Relaxed structures: I4/mmm Y2BiO2(103) on Pm-3m TiTc(110)

2 cells of Y2BiO2(103) on 5 of TiTc(110), with [010] along [1-1-2]; the film is strained by +3.3% and −4.3% in the plane and +1.1% along its normal. The learned potential PET-MAD placed the film on the substrate, for up to three pairs of terminations. DFT then relaxed up to 6 Å on each side of the interface, with the rest of the substrate held and the rest of the film rigid, and the same atoms of each slab alone.

The interface (8 Bi, 16 O, 30 Tc, 30 Ti and 16 Y atoms), relaxed in r2SCAN+rVV10:
100
Lattice="-6.1761 4.3672 0 -3.088 -8.7343 0 0 0 38.4" pbc="T T F"
Tc -7.718 -4.369 7.646
Tc -4.63 -4.369 7.646
Tc -7.718 -0.002 7.646
Tc -4.63 -0.002 7.646
Tc -1.542 -0.002 7.646
Ti -3.086 -6.556 7.707
Ti -6.174 -2.189 7.707
Ti -3.086 -2.189 7.707
Ti -6.174 2.178 7.707
Ti -3.086 2.178 7.707
Tc -4.629 -6.552 9.775
Ti -9.26 -4.368 9.793
Ti -6.172 -4.368 9.793
Ti -3.084 -4.368 9.793
Tc -7.717 -2.185 9.775
Tc -4.629 -2.185 9.775
Tc -1.541 -2.185 9.775
Ti -6.172 -0.001 9.793
Ti -3.084 -0.001 9.793
Tc -4.629 2.183 9.775
Ti -3.09 -6.551 11.954
Tc -7.72 -4.368 11.95
Tc -4.632 -4.368 11.95
Tc -1.544 -4.368 11.95
Ti -6.178 -2.184 11.954
Ti -3.09 -2.184 11.954
Tc -4.632 -0.001 11.95
Tc -1.544 -0.001 11.95
Ti -6.178 2.183 11.954
Ti -3.09 2.183 11.954
Tc -4.632 -6.557 14.135
Ti -9.261 -4.364 14.115
Ti -6.181 -4.374 14.103
Ti -3.095 -4.375 14.093
Tc -7.722 -2.184 14.124
Tc -4.635 -2.175 14.114
Tc -1.542 -2.175 14.111
Ti -6.178 0.01 14.083
Ti -3.078 0.013 14.098
Tc -4.63 2.187 14.13
Ti -3.1 -2.165 16.231
Ti -3.076 -6.589 16.281
Ti -6.164 -6.528 16.313
Tc -7.709 -4.368 16.331
Tc -4.645 -4.371 16.282
Tc -1.542 -4.345 16.267
Ti -6.174 -2.168 16.259
Tc -4.643 0.031 16.291
Tc -1.53 -0.019 16.328
Ti -6.174 2.182 16.278
Ti -3.105 -4.359 18.186
Ti -3.105 0.016 18.313
Ti -6.161 -4.242 18.416
Tc -4.583 -2.171 18.396
Ti -6.161 -0.017 18.381
Ti -6.153 4.256 18.426
Tc -7.749 -2.142 18.504
Tc -4.557 2.219 18.529
Tc -4.606 -6.586 18.633
Tc -1.578 -2.224 18.625
O -4.69 -0.178 19.93
O -1.601 -2.194 20.671
Bi -2.89 -7.425 20.878
Bi -6.067 -5.667 20.927
Y -5.989 -1.926 21.137
Y -2.829 -4.014 21.206
Y -2.738 -0.509 21.335
Y -5.815 1.664 21.289
O -3.964 -2.238 21.932
O -6.943 -0.11 21.919
O -3.161 -4.537 23.33
O -6.284 -2.416 23.309
Y -4.348 -6.317 24.061
Y -7.458 -4.15 24.069
Y -4.243 -2.757 24.106
Bi -1.196 -1.269 24.098
Y -7.299 -0.602 24.096
Bi -4.266 0.877 24.1
O -5.421 -4.543 24.788
O -8.501 -2.351 24.797
O -4.603 -6.746 26.236
O -7.691 -4.562 26.236
Y -2.689 0.241 26.945
Y -5.777 2.424 26.945
Y -2.564 -7.126 26.985
Y -5.652 -4.943 26.985
Bi -2.62 -3.49 27.065
Bi -5.708 -1.306 27.065
O -0.662 -0.16 27.705
O -3.75 2.023 27.705
O -2.899 -0.093 29.182
O -5.987 2.09 29.182
Y -0.862 -0.487 29.853
Y -3.95 1.696 29.853
Bi -3.858 -5.641 29.985
Bi -6.946 -3.457 29.985
Y -4.064 -1.748 30.025
Y -7.152 0.436 30.025
O -2.038 -2.171 30.749
O -5.126 0.013 30.749

The strained slab of I4/mmm Y2BiO2(103) alone (8 Bi, 16 O and 16 Y atoms), relaxed in r2SCAN+rVV10:
40
Lattice="-6.1761 4.3672 0 -3.088 -8.7343 0 0 0 24" pbc="T T F"
O -1.699 -2.468 6.839
O -4.747 -0.246 6.869
Bi -2.843 -7.753 7.345
Bi -6.334 -5.241 7.295
Y -2.748 -0.737 7.587
Y -5.855 1.477 7.57
Y -2.896 -4.168 7.661
Y -5.965 -1.953 7.693
O -3.942 -2.397 8.372
O -7.058 -0.195 8.368
O -3.188 -4.611 9.778
O -6.244 -2.382 9.825
Y -4.379 -6.369 10.514
Y -7.457 -4.162 10.494
Y -4.234 -2.828 10.586
Bi -1.244 -1.37 10.575
Y -7.336 -0.629 10.582
Bi -4.315 0.809 10.559
O -5.427 -4.575 11.264
O -8.521 -2.381 11.268
O -4.619 -6.78 12.698
O -7.707 -4.596 12.698
Y -2.58 -7.16 13.447
Y -5.668 -4.977 13.447
Y -2.705 0.207 13.407
Y -5.793 2.39 13.407
Bi -2.636 -3.524 13.528
Bi -5.724 -1.341 13.528
O -0.678 -0.194 14.168
O -3.766 1.989 14.168
O -2.915 -0.127 15.645
O -6.003 2.056 15.645
Y -0.878 -0.521 16.316
Y -3.966 1.662 16.316
Bi -3.874 -5.675 16.448
Bi -6.962 -3.491 16.448
Y -4.08 -1.782 16.488
Y -7.168 0.402 16.488
O -2.054 -2.205 17.212
O -5.142 -0.022 17.212
